Relaxed structures from a DFT study of the etch step *AlF + *NH + HF(g) + H2O(g) → *AlF-F + *NH-H + H2O(g) (HF splitting its H-F bond over AlF and NH, with H2O as the proton's relay) on AlN(10-10), with one F on each top Al and one H on each top N

They can include metastable forms, forms that only their symmetry keeps from distorting, and reference structures, such as a clean host or a free molecule. Many lattices were held, and may come from another functional. Learned potentials proposed many of the starting structures, and made any amorphous part.

A slab (48 Al, 13 F, 15 H, 48 N and 1 O atoms), relaxed in r2SCAN+rVV10 with the first 60 atoms held:
125
Lattice="10.556 0 0 -4.6852 8.7729 0 0 0 27.5" pbc="T T F"
F 1.662 0.183 6
F 4.399 1.645 6
F 7.137 3.107 6
F -0.681 4.57 6
F 2.057 6.031 6
F 4.794 7.494 6
H 8.136 1.237 6.637
H 0.318 2.699 6.636
H 3.056 4.161 6.636
H 5.794 5.623 6.637
H -2.025 7.085 6.637
H 0.713 8.548 6.637
Al 1.38 0.71 7.552
N 8.307 0.917 7.597
Al 4.118 2.172 7.552
N 0.489 2.379 7.597
Al 6.856 3.635 7.552
N 3.227 3.841 7.597
Al -0.963 5.097 7.552
N 5.964 5.304 7.597
Al 1.775 6.559 7.552
N -1.854 6.766 7.597
Al 4.513 8.021 7.552
N 0.884 8.228 7.597
Al 6.636 0.751 8.45
N 3.015 0.944 8.467
Al -1.182 2.213 8.45
N 5.753 2.406 8.467
Al 1.556 3.675 8.45
N -2.065 3.868 8.467
Al 4.294 5.137 8.45
N 0.672 5.33 8.467
Al -3.524 6.599 8.45
N 3.41 6.792 8.467
Al -0.787 8.061 8.45
N -4.408 8.254 8.467
N 6.924 0.213 10.236
N -0.894 1.675 10.236
N 1.843 3.137 10.236
N 4.581 4.599 10.236
N -3.237 6.062 10.236
N -0.499 7.524 10.236
Al 0 0 10.25
Al 2.738 1.462 10.25
Al 5.476 2.924 10.25
Al -2.342 4.386 10.25
Al 0.395 5.848 10.25
Al 3.133 7.311 10.25
Al 5.278 0.001 11.14
Al 8.015 1.463 11.14
Al 0.197 2.925 11.14
Al 2.935 4.387 11.14
Al 5.673 5.849 11.14
Al -2.145 7.311 11.14
N 1.646 0.213 11.15
N 4.383 1.675 11.15
N 7.121 3.137 11.151
N -0.697 4.6 11.15
N 2.041 6.062 11.15
N 4.779 7.524 11.15
Al 1.367 0.732 12.937
N 8.291 0.944 12.931
Al 4.108 2.197 12.936
N 0.474 2.406 12.929
Al 6.845 3.656 12.938
N 3.214 3.871 12.928
Al -0.973 5.119 12.939
N 5.95 5.33 12.93
Al 1.765 6.582 12.94
N -1.869 6.792 12.929
Al 4.5 8.042 12.939
N 0.872 8.255 12.927
Al 6.646 0.731 13.831
N 3.018 0.945 13.826
Al -1.171 2.192 13.831
N 5.754 2.407 13.839
Al 1.567 3.657 13.824
N -2.064 3.868 13.839
Al 4.303 5.122 13.829
N 0.674 5.331 13.84
Al -3.515 6.581 13.829
N 3.408 6.795 13.848
Al -0.775 8.044 13.821
N 6.144 8.253 13.835
Al 10.545 0.013 15.623
N 6.919 0.208 15.62
Al 2.727 1.485 15.606
N 9.66 1.671 15.617
Al 5.466 2.954 15.619
N 1.844 3.14 15.605
Al -2.353 4.407 15.621
N 4.579 4.606 15.612
Al 0.385 5.867 15.622
N -3.235 6.061 15.614
Al 3.126 7.329 15.637
N -0.493 7.523 15.602
N 1.666 0.188 16.429
Al 8.023 1.444 16.527
N 4.396 1.659 16.454
Al 0.212 2.902 16.522
N 7.136 3.112 16.467
Al 2.947 4.362 16.524
N -0.682 4.57 16.469
Al 5.687 5.832 16.534
N 2.052 6.034 16.489
Al -2.134 7.299 16.511
N 4.793 7.496 16.486
Al 0.59 8.764 16.512
H 1.5 0.482 17.399
H 4.198 1.952 17.418
H 6.96 3.439 17.425
H -0.852 4.89 17.43
H 1.886 6.34 17.455
H 4.68 7.823 17.455
F 8.248 0.939 18.095
F 0.503 2.433 18.092
F 3.214 3.832 18.086
F 5.966 5.234 18.064
F -1.773 6.774 18.059
F 0.763 8.303 18.117
F -4.148 8.195 19.022
O 2.85 0.562 19.218
H 3.64 0.007 19.303
H -3.305 8.553 19.286
H 2.985 1.357 19.747

A slab (48 Al, 13 F, 15 H, 48 N and 1 O atoms), relaxed in r2SCAN+rVV10 with the first 60 atoms held:
125
Lattice="10.556 0 0 -4.6852 8.7729 0 0 0 27.5" pbc="T T F"
F 1.662 0.183 6
F 4.399 1.645 6
F 7.137 3.107 6
F -0.681 4.57 6
F 2.057 6.031 6
F 4.794 7.494 6
H 8.136 1.237 6.637
H 0.318 2.699 6.636
H 3.056 4.161 6.636
H 5.794 5.623 6.637
H -2.025 7.085 6.637
H 0.713 8.548 6.637
Al 1.38 0.71 7.552
N 8.307 0.917 7.597
Al 4.118 2.172 7.552
N 0.489 2.379 7.597
Al 6.856 3.635 7.552
N 3.227 3.841 7.597
Al -0.963 5.097 7.552
N 5.964 5.304 7.597
Al 1.775 6.559 7.552
N -1.854 6.766 7.597
Al 4.513 8.021 7.552
N 0.884 8.228 7.597
Al 6.636 0.751 8.45
N 3.015 0.944 8.467
Al -1.182 2.213 8.45
N 5.753 2.406 8.467
Al 1.556 3.675 8.45
N -2.065 3.868 8.467
Al 4.294 5.137 8.45
N 0.672 5.33 8.467
Al -3.524 6.599 8.45
N 3.41 6.792 8.467
Al -0.787 8.061 8.45
N -4.408 8.254 8.467
N 6.924 0.213 10.236
N -0.894 1.675 10.236
N 1.843 3.137 10.236
N 4.581 4.599 10.236
N -3.237 6.062 10.236
N -0.499 7.524 10.236
Al 0 0 10.25
Al 2.738 1.462 10.25
Al 5.476 2.924 10.25
Al -2.342 4.386 10.25
Al 0.395 5.848 10.25
Al 3.133 7.311 10.25
Al 5.278 0.001 11.14
Al 8.015 1.463 11.14
Al 0.197 2.925 11.14
Al 2.935 4.387 11.14
Al 5.673 5.849 11.14
Al -2.145 7.311 11.14
N 1.646 0.213 11.15
N 4.383 1.675 11.15
N 7.121 3.137 11.151
N -0.697 4.6 11.15
N 2.041 6.062 11.15
N 4.779 7.524 11.15
Al 1.373 0.729 12.937
N 8.292 0.938 12.927
Al 4.108 2.202 12.936
N 0.481 2.406 12.927
Al 6.844 3.659 12.934
N 3.215 3.877 12.93
Al -0.976 5.122 12.935
N 5.953 5.331 12.927
Al 1.758 6.586 12.938
N -1.87 6.792 12.932
Al 4.503 8.037 12.936
N 0.858 8.256 12.938
Al 6.643 0.736 13.821
N 3.019 0.947 13.832
Al -1.165 2.186 13.816
N 5.753 2.413 13.84
Al 1.567 3.669 13.82
N -2.056 3.855 13.822
Al 4.314 5.13 13.845
Al 7.046 6.565 13.846
N 3.403 6.796 13.833
N -4.403 8.245 13.834
N 0.663 5.343 13.85
Al -0.793 8.035 13.853
Al 10.549 0.004 15.607
N 6.917 0.201 15.607
Al 2.732 1.503 15.597
N -0.888 1.661 15.601
Al 5.471 3.005 15.615
N 1.847 3.151 15.597
Al 8.21 4.387 15.595
N 4.591 4.65 15.627
Al 0.356 5.887 15.633
N -3.215 6.022 15.608
Al 3.126 7.316 15.614
N -0.546 7.537 15.666
N 7.156 3.088 16.448
Al 5.271 0.023 16.463
N 1.67 0.237 16.46
Al 8.033 1.432 16.504
N 4.398 1.691 16.459
Al 0.221 2.892 16.498
Al 2.959 4.381 16.509
N -0.679 4.551 16.467
N 2.035 6.046 16.483
N 4.767 7.509 16.476
Al 5.772 5.888 16.723
Al -2.266 7.267 16.681
H 1.402 0.582 17.389
H 4.222 2.049 17.405
H 6.949 3.418 17.399
H -0.836 4.823 17.441
H 4.618 7.898 17.415
H 1.905 6.329 17.459
F -3.652 6.941 17.885
F 5.672 4.82 18.048
F 8.272 0.936 18.087
F 0.452 2.38 18.078
F 3.059 3.819 18.086
F -1.28 6.858 18.135
F 0.933 8.518 18.139
H -1.122 7.572 19.23
H 0.113 8.54 19.321
O -0.664 8.247 19.93
H 3.441 0.224 20.123

A slab (48 Al, 13 F, 15 H, 48 N and 1 O atoms), relaxed in r2SCAN+rVV10 with the first 60 atoms held:
125
Lattice="10.556 0 0 -4.6852 8.7729 0 0 0 27.5" pbc="T T F"
F 1.662 0.183 6
F 4.399 1.645 6
F 7.137 3.107 6
F -0.681 4.57 6
F 2.057 6.031 6
F 4.794 7.494 6
H 8.136 1.237 6.637
H 0.318 2.699 6.636
H 3.056 4.161 6.636
H 5.794 5.623 6.637
H -2.025 7.085 6.637
H 0.713 8.548 6.637
Al 1.38 0.71 7.552
N 8.307 0.917 7.597
Al 4.118 2.172 7.552
N 0.489 2.379 7.597
Al 6.856 3.635 7.552
N 3.227 3.841 7.597
Al -0.963 5.097 7.552
N 5.964 5.304 7.597
Al 1.775 6.559 7.552
N -1.854 6.766 7.597
Al 4.513 8.021 7.552
N 0.884 8.228 7.597
Al 6.636 0.751 8.45
N 3.015 0.944 8.467
Al -1.182 2.213 8.45
N 5.753 2.406 8.467
Al 1.556 3.675 8.45
N -2.065 3.868 8.467
Al 4.294 5.137 8.45
N 0.672 5.33 8.467
Al -3.524 6.599 8.45
N 3.41 6.792 8.467
Al -0.787 8.061 8.45
N -4.408 8.254 8.467
N 6.924 0.213 10.236
N -0.894 1.675 10.236
N 1.843 3.137 10.236
N 4.581 4.599 10.236
N -3.237 6.062 10.236
N -0.499 7.524 10.236
Al 0 0 10.25
Al 2.738 1.462 10.25
Al 5.476 2.924 10.25
Al -2.342 4.386 10.25
Al 0.395 5.848 10.25
Al 3.133 7.311 10.25
Al 5.278 0.001 11.14
Al 8.015 1.463 11.14
Al 0.197 2.925 11.14
Al 2.935 4.387 11.14
Al 5.673 5.849 11.14
Al -2.145 7.311 11.14
N 1.646 0.213 11.15
N 4.383 1.675 11.15
N 7.121 3.137 11.151
N -0.697 4.6 11.15
N 2.041 6.062 11.15
N 4.779 7.524 11.15
Al 1.375 0.734 12.935
N 8.293 0.934 12.927
Al 4.11 2.205 12.935
N 0.482 2.407 12.924
Al 6.841 3.655 12.933
N 3.215 3.879 12.928
Al -0.975 5.123 12.934
N 5.953 5.33 12.927
Al 1.757 6.592 12.938
N -1.872 6.791 12.93
Al 4.504 8.034 12.939
N 0.852 8.26 12.94
Al 6.639 0.736 13.827
N 3.012 0.953 13.838
Al -1.161 2.178 13.811
N 5.751 2.415 13.844
Al 1.563 3.682 13.812
N 8.5 3.846 13.814
Al 4.314 5.128 13.847
N 0.66 5.354 13.846
Al 7.054 6.553 13.847
N 3.405 6.796 13.834
N -4.386 8.239 13.845
Al -0.802 8.038 13.857
N 6.914 0.197 15.605
N -0.856 1.63 15.592
Al 2.764 1.553 15.585
Al 5.474 3.001 15.63
N 1.845 3.162 15.584
Al 8.206 4.37 15.586
N 4.586 4.648 15.627
Al 0.339 5.9 15.636
N 7.328 6.008 15.61
Al 3.116 7.315 15.617
Al 5.86 8.735 15.606
N -0.589 7.551 15.665
N 7.169 3.071 16.446
N -0.683 4.535 16.429
Al 5.267 0.004 16.493
Al 8.041 1.413 16.503
N 4.407 1.69 16.461
Al 0.213 2.914 16.469
Al 2.949 4.398 16.514
N 2.019 6.056 16.479
N 4.769 7.497 16.48
N 1.708 0.324 16.622
Al 5.761 5.869 16.725
Al -2.218 7.109 16.761
H 1.066 0.83 17.285
H 4.228 2.014 17.42
H 6.978 3.398 17.402
H -0.84 4.854 17.393
H 4.607 7.885 17.418
H 2.372 0.274 17.528
H 1.866 6.349 17.45
F -3.661 6.964 17.881
F 0.439 2.295 18.017
F 5.699 4.801 18.04
F 8.325 0.896 18.064
F 3.036 3.828 18.077
F -1.25 6.546 18.054
F 0.838 8.408 18.121
O 3.068 0.33 18.877
H -0.723 8.698 18.873
H -2.14 8.57 19.49

A slab (48 Al, 13 F, 15 H, 48 N and 1 O atoms), relaxed in r2SCAN+rVV10 with the first 60 atoms held:
125
Lattice="10.556 0 0 -4.6852 8.7729 0 0 0 27.5" pbc="T T F"
F 1.662 0.183 6
F 4.399 1.645 6
F 7.137 3.107 6
F -0.681 4.57 6
F 2.057 6.031 6
F 4.794 7.494 6
H 8.136 1.237 6.637
H 0.318 2.699 6.636
H 3.056 4.161 6.636
H 5.794 5.623 6.637
H -2.025 7.085 6.637
H 0.713 8.548 6.637
Al 1.38 0.71 7.552
N 8.307 0.917 7.597
Al 4.118 2.172 7.552
N 0.489 2.379 7.597
Al 6.856 3.635 7.552
N 3.227 3.841 7.597
Al -0.963 5.097 7.552
N 5.964 5.304 7.597
Al 1.775 6.559 7.552
N -1.854 6.766 7.597
Al 4.513 8.021 7.552
N 0.884 8.228 7.597
Al 6.636 0.751 8.45
N 3.015 0.944 8.467
Al -1.182 2.213 8.45
N 5.753 2.406 8.467
Al 1.556 3.675 8.45
N -2.065 3.868 8.467
Al 4.294 5.137 8.45
N 0.672 5.33 8.467
Al -3.524 6.599 8.45
N 3.41 6.792 8.467
Al -0.787 8.061 8.45
N -4.408 8.254 8.467
N 6.924 0.213 10.236
N -0.894 1.675 10.236
N 1.843 3.137 10.236
N 4.581 4.599 10.236
N -3.237 6.062 10.236
N -0.499 7.524 10.236
Al 0 0 10.25
Al 2.738 1.462 10.25
Al 5.476 2.924 10.25
Al -2.342 4.386 10.25
Al 0.395 5.848 10.25
Al 3.133 7.311 10.25
Al 5.278 0.001 11.14
Al 8.015 1.463 11.14
Al 0.197 2.925 11.14
Al 2.935 4.387 11.14
Al 5.673 5.849 11.14
Al -2.145 7.311 11.14
N 1.646 0.213 11.15
N 4.383 1.675 11.15
N 7.121 3.137 11.151
N -0.697 4.6 11.15
N 2.041 6.062 11.15
N 4.779 7.524 11.15
Al 1.368 0.732 12.937
N 8.293 0.945 12.927
Al 4.107 2.194 12.938
N 0.475 2.407 12.929
Al 6.844 3.657 12.938
N 3.212 3.868 12.929
Al -0.974 5.119 12.94
N 5.949 5.33 12.928
Al 1.764 6.581 12.94
N -1.868 6.793 12.929
Al 4.5 8.043 12.938
N 0.87 8.255 12.929
Al 6.648 0.733 13.826
N 3.016 0.942 13.837
Al -1.173 2.197 13.825
N 5.753 2.407 13.838
Al 1.566 3.658 13.827
N -2.068 3.87 13.842
Al 4.303 5.121 13.825
N 0.672 5.331 13.839
Al 7.041 6.579 13.825
N 3.41 6.795 13.842
Al -0.774 8.039 13.83
N -4.409 8.254 13.837
Al 10.543 0.021 15.618
N 6.927 0.216 15.608
Al 2.727 1.481 15.616
N -0.894 1.677 15.607
Al 5.465 2.946 15.618
N 1.844 3.136 15.614
Al -2.355 4.409 15.63
N 4.58 4.6 15.607
Al 0.389 5.861 15.63
N 7.314 6.061 15.608
Al 3.121 7.333 15.629
N -0.497 7.519 15.616
N 1.659 0.189 16.46
Al 8.025 1.446 16.52
N 4.396 1.65 16.46
Al 0.203 2.911 16.513
N 7.13 3.111 16.477
Al 2.944 4.375 16.512
N -0.689 4.569 16.468
Al 5.681 5.832 16.521
N 2.063 6.037 16.468
Al -2.137 7.29 16.521
N 4.795 7.501 16.476
Al 0.606 8.755 16.52
H 1.493 0.487 17.428
H 4.242 1.954 17.428
H 6.961 3.432 17.438
H -0.768 4.893 17.445
H 1.838 6.283 17.445
H 4.622 7.822 17.437
F 8.344 0.946 18.077
F 0.494 2.36 18.077
F 3.244 3.826 18.075
F 5.919 5.29 18.078
F -1.939 6.816 18.097
F 0.89 8.326 18.096
F 0.639 5.406 18.833
H 0.99 4.752 19.499
H 1.103 2.929 19.875
H 2.443 3.644 19.865
O 1.568 3.675 20.282

A slab (48 Al, 13 F, 15 H, 48 N and 1 O atoms), relaxed in r2SCAN+rVV10 with the first 60 atoms held:
125
Lattice="10.556 0 0 -4.6852 8.7729 0 0 0 27.5" pbc="T T F"
F 1.662 0.183 6
F 4.399 1.645 6
F 7.137 3.107 6
F -0.681 4.57 6
F 2.057 6.031 6
F 4.794 7.494 6
H 8.136 1.237 6.637
H 0.318 2.699 6.636
H 3.056 4.161 6.636
H 5.794 5.623 6.637
H -2.025 7.085 6.637
H 0.713 8.548 6.637
Al 1.38 0.71 7.552
N 8.307 0.917 7.597
Al 4.118 2.172 7.552
N 0.489 2.379 7.597
Al 6.856 3.635 7.552
N 3.227 3.841 7.597
Al -0.963 5.097 7.552
N 5.964 5.304 7.597
Al 1.775 6.559 7.552
N -1.854 6.766 7.597
Al 4.513 8.021 7.552
N 0.884 8.228 7.597
Al 6.636 0.751 8.45
N 3.015 0.944 8.467
Al -1.182 2.213 8.45
N 5.753 2.406 8.467
Al 1.556 3.675 8.45
N -2.065 3.868 8.467
Al 4.294 5.137 8.45
N 0.672 5.33 8.467
Al -3.524 6.599 8.45
N 3.41 6.792 8.467
Al -0.787 8.061 8.45
N -4.408 8.254 8.467
N 6.924 0.213 10.236
N -0.894 1.675 10.236
N 1.843 3.137 10.236
N 4.581 4.599 10.236
N -3.237 6.062 10.236
N -0.499 7.524 10.236
Al 0 0 10.25
Al 2.738 1.462 10.25
Al 5.476 2.924 10.25
Al -2.342 4.386 10.25
Al 0.395 5.848 10.25
Al 3.133 7.311 10.25
Al 5.278 0.001 11.14
Al 8.015 1.463 11.14
Al 0.197 2.925 11.14
Al 2.935 4.387 11.14
Al 5.673 5.849 11.14
Al -2.145 7.311 11.14
N 1.646 0.213 11.15
N 4.383 1.675 11.15
N 7.121 3.137 11.151
N -0.697 4.6 11.15
N 2.041 6.062 11.15
N 4.779 7.524 11.15
Al 1.371 0.733 12.938
N 8.291 0.944 12.928
Al 4.108 2.196 12.94
N 0.476 2.407 12.929
Al 6.842 3.656 12.939
N 3.213 3.869 12.931
Al -0.974 5.12 12.938
N 5.949 5.329 12.927
Al 1.764 6.581 12.939
N -1.866 6.794 12.929
Al 4.499 8.043 12.935
N 0.872 8.256 12.93
Al 6.647 0.735 13.831
N 3.017 0.947 13.837
Al -1.172 2.194 13.823
N 5.753 2.408 13.847
Al 1.569 3.654 13.831
N -2.066 3.867 13.837
Al 4.305 5.119 13.829
N 0.673 5.329 13.838
Al -3.515 6.581 13.821
N 3.41 6.794 13.841
Al -0.775 8.046 13.828
N 6.145 8.254 13.828
Al 10.544 0.019 15.608
N 6.928 0.221 15.617
Al 2.735 1.477 15.626
N -0.893 1.677 15.607
Al 5.463 2.943 15.635
N 1.845 3.134 15.62
Al -2.356 4.409 15.618
N 4.583 4.6 15.613
Al 0.386 5.873 15.618
N 7.316 6.059 15.601
Al 3.119 7.335 15.623
N -0.495 7.526 15.612
N 1.656 0.178 16.43
Al 8.032 1.448 16.524
N 4.4 1.649 16.483
Al 0.203 2.913 16.512
N 7.138 3.115 16.483
Al 2.947 4.372 16.525
N -0.684 4.579 16.462
Al 5.684 5.836 16.517
N 2.054 6.037 16.466
Al -2.136 7.291 16.514
N 4.79 7.501 16.465
Al 0.602 8.756 16.534
H 1.518 0.451 17.409
H 6.968 3.44 17.443
H -0.857 4.899 17.423
H 1.88 6.361 17.426
H 4.654 7.821 17.432
H 4.19 1.923 17.454
F 8.364 0.966 18.095
F 0.384 2.454 18.11
F 3.214 3.904 18.097
F 5.955 5.349 18.09
F -1.872 6.728 18.061
F 0.955 8.207 18.067
F 2.937 0.869 18.993
O 0.522 0.063 19.297
H 2.084 0.574 19.306
H -0.086 0.818 19.267
H 6.065 8.212 19.953

A slab (48 Al, 13 F, 15 H, 48 N and 1 O atoms), relaxed in r2SCAN+rVV10 with the first 60 atoms held:
125
Lattice="10.556 0 0 -4.6852 8.7729 0 0 0 27.5" pbc="T T F"
F 1.662 0.183 6
F 4.399 1.645 6
F 7.137 3.107 6
F -0.681 4.57 6
F 2.057 6.031 6
F 4.794 7.494 6
H 8.136 1.237 6.637
H 0.318 2.699 6.636
H 3.056 4.161 6.636
H 5.794 5.623 6.637
H -2.025 7.085 6.637
H 0.713 8.548 6.637
Al 1.38 0.71 7.552
N 8.307 0.917 7.597
Al 4.118 2.172 7.552
N 0.489 2.379 7.597
Al 6.856 3.635 7.552
N 3.227 3.841 7.597
Al -0.963 5.097 7.552
N 5.964 5.304 7.597
Al 1.775 6.559 7.552
N -1.854 6.766 7.597
Al 4.513 8.021 7.552
N 0.884 8.228 7.597
Al 6.636 0.751 8.45
N 3.015 0.944 8.467
Al -1.182 2.213 8.45
N 5.753 2.406 8.467
Al 1.556 3.675 8.45
N -2.065 3.868 8.467
Al 4.294 5.137 8.45
N 0.672 5.33 8.467
Al -3.524 6.599 8.45
N 3.41 6.792 8.467
Al -0.787 8.061 8.45
N -4.408 8.254 8.467
N 6.924 0.213 10.236
N -0.894 1.675 10.236
N 1.843 3.137 10.236
N 4.581 4.599 10.236
N -3.237 6.062 10.236
N -0.499 7.524 10.236
Al 0 0 10.25
Al 2.738 1.462 10.25
Al 5.476 2.924 10.25
Al -2.342 4.386 10.25
Al 0.395 5.848 10.25
Al 3.133 7.311 10.25
Al 5.278 0.001 11.14
Al 8.015 1.463 11.14
Al 0.197 2.925 11.14
Al 2.935 4.387 11.14
Al 5.673 5.849 11.14
Al -2.145 7.311 11.14
N 1.646 0.213 11.15
N 4.383 1.675 11.15
N 7.121 3.137 11.151
N -0.697 4.6 11.15
N 2.041 6.062 11.15
N 4.779 7.524 11.15
Al 1.371 0.733 12.938
N 8.291 0.944 12.928
Al 4.108 2.195 12.94
N 0.476 2.407 12.929
Al 6.842 3.656 12.94
N 3.213 3.869 12.931
Al -0.974 5.119 12.938
N 5.949 5.329 12.927
Al 1.764 6.581 12.939
N -1.866 6.794 12.929
Al 4.499 8.042 12.935
N 0.871 8.256 12.93
Al 6.646 0.734 13.831
N 3.017 0.947 13.838
Al -1.172 2.194 13.822
N 5.753 2.408 13.847
Al 1.569 3.653 13.831
N -2.066 3.867 13.838
Al 4.305 5.118 13.829
N 0.673 5.328 13.839
Al -3.515 6.581 13.821
N 3.41 6.793 13.841
Al -0.775 8.045 13.829
N 6.145 8.254 13.828
Al 10.544 0.018 15.607
N 6.927 0.22 15.616
Al 2.735 1.477 15.628
N -0.893 1.676 15.606
Al 5.464 2.942 15.636
N 1.845 3.133 15.62
Al 8.2 4.408 15.618
N 4.584 4.599 15.613
Al 0.386 5.872 15.619
N 7.315 6.058 15.601
Al 3.119 7.334 15.623
N -0.496 7.525 15.613
N 1.656 0.178 16.432
Al 8.032 1.446 16.524
N 4.401 1.648 16.483
Al 0.203 2.912 16.512
N 7.139 3.113 16.485
Al 2.948 4.371 16.526
N -0.685 4.578 16.462
Al 5.684 5.835 16.518
N 2.055 6.036 16.466
Al -2.137 7.291 16.515
N 4.791 7.501 16.464
Al 0.602 8.755 16.534
H 1.511 0.443 17.412
H 6.969 3.438 17.445
H -0.855 4.895 17.425
H 1.881 6.361 17.426
H 4.651 7.822 17.429
H 4.189 1.919 17.454
F 8.367 0.957 18.091
F 0.38 2.458 18.112
F 3.211 3.896 18.097
F 5.953 5.353 18.092
F -1.883 6.734 18.065
F 0.958 8.201 18.065
F 2.985 0.889 18.99
O 0.573 0.072 19.282
H 2.136 0.586 19.301
H -0.04 0.823 19.267
H 6.123 8.203 19.924

A slab (48 Al, 13 F, 13 H and 48 N atoms), relaxed in r2SCAN+rVV10 with the first 60 atoms held:
122
Lattice="10.556 0 0 -4.6852 8.7729 0 0 0 27.5" pbc="T T F"
F 1.662 0.183 6
F 4.399 1.645 6
F 7.137 3.107 6
F -0.681 4.57 6
F 2.057 6.031 6
F 4.794 7.494 6
H 8.136 1.237 6.637
H 0.318 2.699 6.636
H 3.056 4.161 6.636
H 5.794 5.623 6.637
H -2.025 7.085 6.637
H 0.713 8.548 6.637
Al 1.38 0.71 7.552
N 8.307 0.917 7.597
Al 4.118 2.172 7.552
N 0.489 2.379 7.597
Al 6.856 3.635 7.552
N 3.227 3.841 7.597
Al -0.963 5.097 7.552
N 5.964 5.304 7.597
Al 1.775 6.559 7.552
N -1.854 6.766 7.597
Al 4.513 8.021 7.552
N 0.884 8.228 7.597
Al 6.636 0.751 8.45
N 3.015 0.944 8.467
Al -1.182 2.213 8.45
N 5.753 2.406 8.467
Al 1.556 3.675 8.45
N -2.065 3.868 8.467
Al 4.294 5.137 8.45
N 0.672 5.33 8.467
Al -3.524 6.599 8.45
N 3.41 6.792 8.467
Al -0.787 8.061 8.45
N -4.408 8.254 8.467
N 6.924 0.213 10.236
N -0.894 1.675 10.236
N 1.843 3.137 10.236
N 4.581 4.599 10.236
N -3.237 6.062 10.236
N -0.499 7.524 10.236
Al 0 0 10.25
Al 2.738 1.462 10.25
Al 5.476 2.924 10.25
Al -2.342 4.386 10.25
Al 0.395 5.848 10.25
Al 3.133 7.311 10.25
Al 5.278 0.001 11.14
Al 8.015 1.463 11.14
Al 0.197 2.925 11.14
Al 2.935 4.387 11.14
Al 5.673 5.849 11.14
Al -2.145 7.311 11.14
N 1.646 0.213 11.15
N 4.383 1.675 11.15
N 7.121 3.137 11.151
N -0.697 4.6 11.15
N 2.041 6.062 11.15
N 4.779 7.524 11.15
Al 1.378 0.723 12.946
N 8.283 0.943 12.931
Al 4.111 2.202 12.947
N 0.48 2.393 12.922
Al 6.843 3.652 12.944
N 3.218 3.873 12.923
Al -0.989 5.121 12.924
N 5.963 5.328 12.923
Al 1.754 6.592 12.929
N -1.869 6.798 12.928
Al 4.511 8.05 12.93
N 0.86 8.265 12.933
Al 6.631 0.74 13.843
Al -1.163 2.179 13.824
Al 1.568 3.65 13.801
N -2.055 3.851 13.826
Al 4.322 5.13 13.816
N 0.669 5.32 13.817
N 3.412 6.79 13.804
Al -0.789 8.051 13.847
N -4.4 8.241 13.843
N 3.022 0.965 13.867
N 5.737 2.423 13.891
Al -3.501 6.56 13.863
Al 0.032 0.003 15.63
N 6.963 0.164 15.594
Al 2.726 1.508 15.647
N 9.675 1.645 15.601
N 1.838 3.18 15.593
Al 8.196 4.37 15.608
N 4.549 4.712 15.61
Al 0.261 5.799 15.565
N -3.201 6.015 15.619
Al 3.244 7.319 15.567
N -0.535 7.494 15.596
Al 5.454 3.069 15.667
Al 2.899 4.485 16.432
N 1.7 0.215 16.486
Al 8.032 1.414 16.512
Al 0.217 2.867 16.521
N 7.148 3.067 16.458
N -0.694 4.498 16.471
N 1.921 6.235 16.484
N 4.812 7.509 16.506
Al 0.915 8.107 16.529
N 4.255 1.984 16.696
Al 5.821 5.911 16.774
Al -2.213 7.241 16.753
H 4.704 1.268 17.281
H 1.457 0.541 17.431
H 6.975 3.383 17.422
H -0.839 4.872 17.417
H 4.631 7.926 17.429
H 3.9 2.595 17.453
H 1.919 6.2 17.514
F -3.619 6.885 17.916
F 5.654 4.748 18.002
F -1.134 6.76 17.994
F 8.325 0.886 18.066
F 0.518 2.333 18.069
F 2.906 4.163 18.069
F 0.842 8.689 18.081
